Relaxed structures: P-3m1 PtSe2(0001) on P4/mmm MnPd(110)

6 cells of PtSe2(0001) on 5 of MnPd(110), with [11-20] along [001]; the film is strained by +3.7% and −3.5% in the plane and +0.3% along its normal. The learned potential PET-MAD placed the film on the substrate, for up to three pairs of terminations. DFT then relaxed up to 6 Å on each side of the interface, with the rest of the substrate held and the rest of the film rigid, and the same atoms of each slab alone.

The strained slab of P-3m1 PtSe2(0001) alone (18 Pt and 36 Se atoms), relaxed in r2SCAN+rVV10:
54
Lattice="3.5995 0 0 0 20.0932 0 0 0 26.88" pbc="T T F"
Se 0.462 0.128 6.849
Se 0.463 6.825 6.85
Se 2.263 10.176 6.85
Se 0.463 13.523 6.85
Se 2.262 16.874 6.848
Se 2.263 3.476 6.851
Pt 0.464 2.314 8.162
Pt 2.263 5.663 8.16
Pt 0.464 9.012 8.161
Pt 2.263 12.362 8.161
Pt 0.463 15.711 8.16
Pt 2.263 19.059 8.16
Se 2.262 1.15 9.45
Se 0.463 4.498 9.45
Se 2.262 7.847 9.449
Se 0.462 11.197 9.449
Se 2.262 14.546 9.449
Se 0.461 17.894 9.448
Se 2.256 3.234 12.133
Se 0.456 6.583 12.133
Se 2.256 9.932 12.133
Se 0.456 13.281 12.133
Se 2.256 16.63 12.133
Se 0.456 19.979 12.133
Pt 0.455 2.08 13.44
Pt 2.255 5.429 13.44
Pt 0.455 8.778 13.44
Pt 2.255 12.127 13.44
Pt 0.455 15.476 13.44
Pt 2.255 18.824 13.44
Se 2.256 0.924 14.745
Se 0.456 4.273 14.745
Se 2.256 7.622 14.745
Se 0.456 10.971 14.745
Se 2.256 14.32 14.745
Se 0.456 17.669 14.745
Se 2.256 2.999 17.433
Se 0.457 6.348 17.433
Se 2.256 9.697 17.433
Se 0.457 13.046 17.433
Se 2.256 16.395 17.433
Se 0.457 19.743 17.433
Pt 0.457 1.835 18.723
Pt 2.257 5.184 18.723
Pt 0.457 8.533 18.723
Pt 2.257 11.882 18.723
Pt 0.457 15.231 18.723
Pt 2.257 18.58 18.723
Se 2.257 0.672 20.032
Se 0.457 4.021 20.032
Se 2.257 7.37 20.032
Se 0.457 10.719 20.032
Se 2.257 14.068 20.032
Se 0.457 17.417 20.032
